Relaxed structures: amorphous Fe71Hf11Ni11Co7

A learned potential made each cell by melting and quenching, and DFT then relaxed it at 0 K.

A cell of the glass, with its volume free (Co6Fe69Hf11Ni11), relaxed in r2SCAN:
97
Lattice="10.7486 0 0 0 10.7486 0 0 0 10.7486" pbc="T T T"
Fe 8.799 7.524 0.442
Fe 4.6 8.877 0.399
Fe 4.955 0.738 0.481
Fe 6.065 6.839 0.482
Ni 0.757 9.109 0.543
Fe 9.513 2.253 0.784
Fe 6.364 2.819 0.874
Fe 0.654 6.798 1.125
Fe 6.863 9.534 1.151
Fe 2.623 0.374 1.259
Ni 4.914 4.588 1.331
Hf 7.965 4.994 1.301
Fe 1.355 2.369 1.429
Fe 2.416 4.549 1.367
Fe 10.688 4.367 1.724
Fe 3.598 6.616 1.687
Fe 0.178 0.166 1.939
Fe 2.735 8.809 1.921
Fe 8.542 0.585 2.176
Fe 3.884 2.412 2.327
Ni 9.352 8.978 2.265
Co 6.342 1.137 2.496
Fe 7.585 7.369 2.582
Fe 4.521 10.46 2.636
Fe 5.248 8.236 2.651
Fe 9.783 6.37 2.946
Fe 8.147 2.921 3.03
Fe 5.76 5.892 3.072
Fe 10.415 2.128 3.208
Fe 1.507 5.946 3.332
Fe 5.861 3.522 3.533
Fe 7.352 9.656 3.525
Fe 1.794 3.458 3.553
Co 3.759 4.678 3.574
Hf 0.714 8.523 3.608
Hf 2.125 0.768 3.777
Fe 3.703 6.945 4.142
Co 10.444 4.31 4.215
Fe 5.052 1.344 4.417
Ni 3.241 9.263 4.398
Fe 9.82 10.594 4.363
Fe 7.548 1.086 4.729
Fe 8.88 7.973 4.685
Hf 7.977 5.214 4.834
Fe 6.332 7.594 4.753
Fe 5.5 9.833 4.946
Ni 9.152 2.627 5.273
Fe 10.605 6.302 5.341
Fe 0.79 2.383 5.521
Fe 1.926 4.996 5.642
Hf 3.585 2.882 5.808
Fe 5.235 5.42 5.757
Fe 2.004 7.567 5.771
Fe 6.365 3.132 5.881
Co 7.957 9.751 5.941
Fe 1.057 10.263 5.879
Fe 4.42 7.699 6.364
Fe 10.498 8.475 6.507
Fe 9.762 0.642 6.686
Fe 6.02 0.868 6.748
Co 7.186 7.065 6.798
Hf 3.61 10.258 6.763
Fe 8.034 2.304 7.333
Hf 10.189 3.981 7.303
Fe 6.151 9.116 7.281
Co 9.307 6.385 7.359
Fe 7.215 4.625 7.61
Fe 0.858 6.185 7.668
Fe 3.255 6.147 7.782
Hf 1.352 1.55 7.905
Ni 4.734 4.122 7.902
Fe 2.257 3.967 7.963
Fe 1.935 8.348 7.979
Ni 3.949 1.667 8.149
Fe 8.722 8.564 8.109
Fe 7.793 0.034 8.277
Fe 5.663 6.443 8.357
Fe 0.172 9.948 8.411
Fe 4.339 8.314 8.81
Fe 6.134 2.367 8.899
Ni 9.632 1.589 9.029
Fe 5.425 10.59 9.113
Fe 7.915 6.244 9.338
Fe 10.66 7.632 9.413
Fe 8.315 3.514 9.636
Fe 6.846 8.605 9.638
Hf 2.715 10.232 9.709
Fe 1.585 5.415 9.924
Fe 0.488 3.266 9.966
Fe 6.1 4.57 9.951
Ni 9.962 5.332 10.097
Fe 3.996 5.776 10.096
Hf 3.449 2.882 10.272
Ni 2.44 7.603 10.287
Ni 0.737 0.879 10.405
Fe 7.349 1.02 10.546
Hf 9.301 10.109 10.515

A cell of the glass, with its volume free (Co8Fe72Hf11Ni11), relaxed in r2SCAN:
102
Lattice="10.9234 0 0 0 10.9234 0 0 0 10.9234" pbc="T T T"
Fe 5.471 8.068 0.116
Fe 4.716 2.001 0.285
Fe 2.97 6.882 0.256
Fe 9.638 0.03 0.408
Fe 9.876 4.536 0.43
Fe 2.265 2.427 0.504
Fe 5.345 10.618 0.497
Fe 7.263 1.402 0.799
Fe 5.562 5.681 0.824
Hf 0.851 8.949 0.999
Fe 9.22 8.294 1.138
Fe 2.974 0.277 1.219
Fe 7.672 3.994 1.268
Ni 7.558 9.935 1.518
Fe 0.645 0.85 1.625
Fe 0.384 6.169 1.594
Fe 5.352 3.529 1.835
Fe 8.633 6.162 1.835
Ni 9.278 2.148 1.927
Co 3.498 9.052 1.863
Fe 0.671 3.443 2.009
Hf 3.015 4.807 2.138
Co 6.918 7.573 2.056
Fe 4.577 7.118 2.48
Ni 5.281 1.363 2.768
Fe 2.107 7.397 2.831
Fe 5.624 9.455 2.768
Fe 9.75 10.485 2.759
Fe 2.726 1.999 2.905
Fe 6.167 5.348 3.186
Fe 7.369 0.533 3.345
Fe 10.34 7.765 3.33
Hf 9.618 4.408 3.401
Fe 1.501 10.02 3.355
Fe 7.112 3.074 3.463
Ni 0.15 1.869 3.696
Fe 3.743 10.877 3.719
Fe 7.979 8.916 3.785
Ni 0.956 5.612 3.871
Ni 4.539 3.506 4.045
Co 3.68 8.59 4.309
Fe 1.937 3.562 4.515
Fe 8.018 6.459 4.473
Fe 8.967 1.914 4.597
Fe 5.888 7.534 4.602
Hf 3.545 6.139 4.882
Fe 10.633 10.097 4.903
Fe 1.591 0.876 5.121
Fe 1.137 7.93 5.104
Fe 5.803 10.254 5.088
Fe 3.677 1.805 5.531
Fe 8.323 10.725 5.483
Fe 5.973 4.806 5.554
Hf 6.352 1.972 5.736
Fe 10.024 5.901 5.694
Fe 10.59 3.363 5.796
Fe 8.263 4.094 5.756
Fe 9.591 8.165 5.762
Co 3.053 10.136 5.868
Co 3.713 4.13 6.239
Fe 1.302 5.454 6.195
Fe 7.318 8.508 6.286
Fe 10.573 0.91 6.561
Fe 4.892 8.724 6.733
Fe 2.621 7.721 6.945
Fe 1.737 3.224 6.953
Fe 7.522 6.091 7.007
Ni 4.916 6.221 7.149
Fe 0.808 9.63 7.109
Ni 4.731 0.446 7.274
Fe 8.552 2.166 7.271
Fe 2.263 1.04 7.506
Fe 9.351 9.885 7.515
Fe 6.99 10.604 7.514
Fe 0.313 7.217 7.567
Ni 7.064 3.948 8.007
Hf 4.521 3.03 8.232
Hf 10.059 4.722 8.243
Fe 8.969 7.499 8.233
Fe 3.035 9.816 8.173
Ni 10.791 2.324 8.328
Fe 6.46 7.766 8.515
Hf 2.44 5.522 8.569
Fe 4.026 7.706 8.969
Fe 9.104 0.777 9.118
Fe 5.281 9.834 9.103
Fe 6.485 1.336 9.235
Co 1.966 2.871 9.243
Fe 1.606 8.222 9.293
Fe 5.235 5.694 9.404
Fe 3.699 0.759 9.595
Ni 10.263 9.009 9.619
Hf 0.996 0.169 9.692
Fe 8.462 2.999 9.946
Hf 7.733 9.564 9.982
Hf 7.84 6.049 10.171
Fe 10.89 6.645 10.158
Co 6.217 3.634 10.335
Fe 3.268 9.426 10.53
Fe 3.78 4.238 10.611
Fe 10.756 2.414 10.699
Co 1.292 4.624 10.82

A cell of the glass, with its volume free (Co6Fe70Hf11Ni11), relaxed in r2SCAN:
98
Lattice="10.7927 0 0 0 10.7927 0 0 0 10.7927" pbc="T T T"
Fe 1.948 0.489 0
Fe 7.042 6.319 0.219
Fe 5.016 0.516 0.275
Co 10.339 0.656 0.3
Fe 0.517 9.155 0.262
Fe 4.928 4.586 0.435
Fe 4.214 7.139 0.436
Co 2.476 4.679 0.541
Fe 9.715 7.214 0.487
Fe 7.245 3.693 0.7
Hf 7.701 0.766 0.828
Fe 1.861 7.036 0.845
Fe 3.277 9.359 0.866
Co 9.603 2.94 1.195
Co 0.196 5.073 1.228
Fe 1.243 2.19 1.606
Fe 5.577 9.387 1.628
Fe 5.415 2.554 1.694
Fe 7.793 8.207 1.939
Fe 9.664 9.672 1.902
Fe 3.423 1.051 1.968
Ni 5.943 6.68 2.324
Fe 1.378 10.312 2.27
Hf 8.549 5.452 2.404
Fe 3.84 5.724 2.443
Fe 3.192 3.395 2.451
Fe 10.069 1.149 2.675
Fe 5.792 0.652 2.922
Fe 7.952 2.548 2.859
Fe 3.491 8.026 2.939
Hf 0.465 7.674 3.006
Ni 1.667 5.508 3.084
Fe 5.907 4.324 3.334
Hf 0.087 3.562 3.611
Fe 3.851 10.298 3.636
Fe 5.946 8.612 3.813
Hf 7.985 10.638 3.905
Fe 1.83 1.246 3.959
Fe 8.919 8.178 4.167
Fe 10.587 10.116 4.187
Fe 4.326 2.162 4.403
Fe 3.542 4.556 4.578
Fe 7.286 6.351 4.647
Fe 4.911 6.486 4.639
Fe 8.186 4.023 4.718
Fe 1.998 9.448 4.692
Fe 9.829 5.926 4.838
Fe 6.764 2.143 4.93
Fe 2.581 7.068 5.05
Ni 9.468 1.671 5.153
Fe 5.552 0.053 5.265
Fe 1.343 5.165 5.572
Fe 4.235 8.752 5.641
Fe 0.301 8.071 5.773
Fe 7.103 9.009 5.792
Ni 1.234 2.475 5.859
Fe 5.835 4.333 5.955
Ni 3.251 0.532 6.08
Fe 10.146 3.861 6.191
Fe 0.793 0.165 6.294
Fe 9.426 9.962 6.322
Fe 3.258 3.288 6.5
Fe 8.764 7.531 6.509
Co 7.54 0.479 6.729
Fe 8.115 5.208 6.787
Ni 3.784 5.631 6.918
Fe 7.962 2.751 7.145
Hf 6.182 6.962 7.132
Fe 2.254 9.222 7.133
Hf 5.322 1.942 7.303
Fe 10.426 6.068 7.271
Fe 5.501 9.785 7.445
Fe 1.822 6.893 7.526
Fe 10.339 1.903 7.598
Fe 1.418 4.36 7.857
Ni 7.848 9.12 8.121
Ni 2.253 1.946 8.182
Fe 3.998 7.888 8.22
Fe 9.593 4.226 8.457
Hf 10.472 8.477 8.502
Fe 0.858 0.04 8.741
Fe 3.992 3.956 8.813
Fe 9.238 0.211 8.947
Fe 6.786 0.433 9.022
Fe 6.979 4.438 8.966
Fe 8.435 6.651 8.969
Hf 3.679 10.697 8.956
Ni 5.283 6.066 9.266
Co 2.902 6.007 9.425
Fe 2.204 8.438 9.585
Ni 8.557 2.47 9.684
Fe 0.424 5.924 9.69
Ni 5.847 2.462 9.942
Hf 5.995 8.682 9.921
Hf 0.593 2.964 9.986
Fe 8.594 9.188 10.524
Fe 9.106 4.851 10.6
Fe 3.421 2.483 10.705

A cell of the glass, with its volume free (Co8Fe72Hf11Ni11), relaxed in r2SCAN:
102
Lattice="10.9203 0 0 0 10.9203 0 0 0 10.9203" pbc="T T T"
Fe 9.689 5.961 0.084
Fe 4.235 2.656 0.203
Fe 10.587 0.113 0.288
Fe 6.661 2.356 0.486
Fe 2.279 1.004 0.609
Fe 9.027 1.949 0.703
Fe 2.499 7.655 0.729
Fe 2.034 3.558 0.792
Co 1.135 5.777 0.803
Fe 10.862 7.913 0.905
Fe 10.538 3.974 0.998
Hf 6.399 8.756 1.032
Fe 7.986 4.445 1.212
Ni 9.102 9.462 1.181
Fe 3.682 9.891 1.253
Co 3.58 5.259 1.446
Fe 7.325 0.244 1.749
Fe 6.074 6.055 1.74
Fe 1.053 10.006 1.809
Fe 8.37 7.135 1.856
Fe 5.489 3.811 2.059
Fe 0.549 1.865 2.196
Fe 5.095 1.26 2.253
Fe 4.255 7.617 2.418
Fe 10.065 5.712 2.744
Fe 9.484 0.348 2.81
Fe 7.477 2.442 2.766
Ni 3.287 2.909 2.877
Ni 9.598 3.215 2.947
Fe 2.723 0.527 2.997
Fe 1.248 4.318 3.044
Fe 1.716 6.642 2.978
Fe 2.472 8.99 3.342
Ni 7.856 9.352 3.284
Fe 5.036 9.985 3.405
Hf 10.487 8.476 3.486
Fe 6.422 7.534 3.56
Fe 7.3 5.042 3.787
Hf 4.272 5.4 4.047
Fe 0.625 10.915 4.077
Fe 5.631 2.984 4.243
Fe 6.893 0.583 4.267
Fe 4.184 1.206 4.669
Fe 8.523 7.132 4.656
Ni 9.716 1.587 4.835
Co 4.512 8.199 4.854
Hf 1.364 2.378 5.012
Fe 10.074 4.119 4.97
Fe 10.828 6.286 5.023
Co 7.863 2.937 5.108
Fe 9.128 10.102 5.12
Fe 2.914 10.206 5.328
Ni 1.843 4.947 5.363
Hf 2.248 7.479 5.603
Fe 0.764 9.371 5.735
Fe 3.78 3.343 5.817
Fe 6.069 6.78 5.825
Fe 7.137 8.956 5.753
Ni 5.361 10.496 5.916
Fe 8.56 5.471 6.296
Fe 7.836 0.788 6.543
Fe 5.686 1.825 6.49
Hf 6.19 4.364 6.536
Hf 10.577 0.317 6.939
Fe 3.794 5.696 6.955
Hf 9.957 7.999 7.039
Co 10.767 4.57 7.119
Fe 8.956 3.033 7.246
Hf 3.129 1.024 7.252
Hf 4.627 8.614 7.401
Co 2.232 3.921 7.507
Fe 1.317 6.187 7.711
Fe 7.454 7.186 7.776
Ni 1.805 9.3 7.897
Fe 0.435 2.53 8.048
Fe 8.089 9.813 8.015
Ni 5.728 10.775 8.339
Fe 4.526 3.451 8.413
Fe 9.48 5.884 8.646
Ni 7.346 4.678 8.731
Fe 5.326 6.188 8.652
Hf 6.914 2.048 8.91
Fe 2.849 7.361 9.042
Co 9.48 1.169 9.131
Fe 1.158 0.496 9.165
Fe 10.383 9.647 9.267
Ni 6.438 8.612 9.416
Fe 2.473 2.631 9.466
Fe 3.591 0.458 9.648
Fe 0.71 4.656 9.583
Co 0.421 7.413 9.591
Fe 9.246 3.628 9.734
Fe 3.213 5.042 9.871
Fe 8.816 8.077 9.951
Fe 4.175 9.128 9.968
Fe 7.921 10.654 10.294
Fe 7.257 6.38 10.438
Fe 1.73 9.516 10.424
Fe 0.316 2.291 10.504
Fe 5.665 4.542 10.59
Fe 4.696 6.929 10.837
Fe 5.549 0.265 10.864
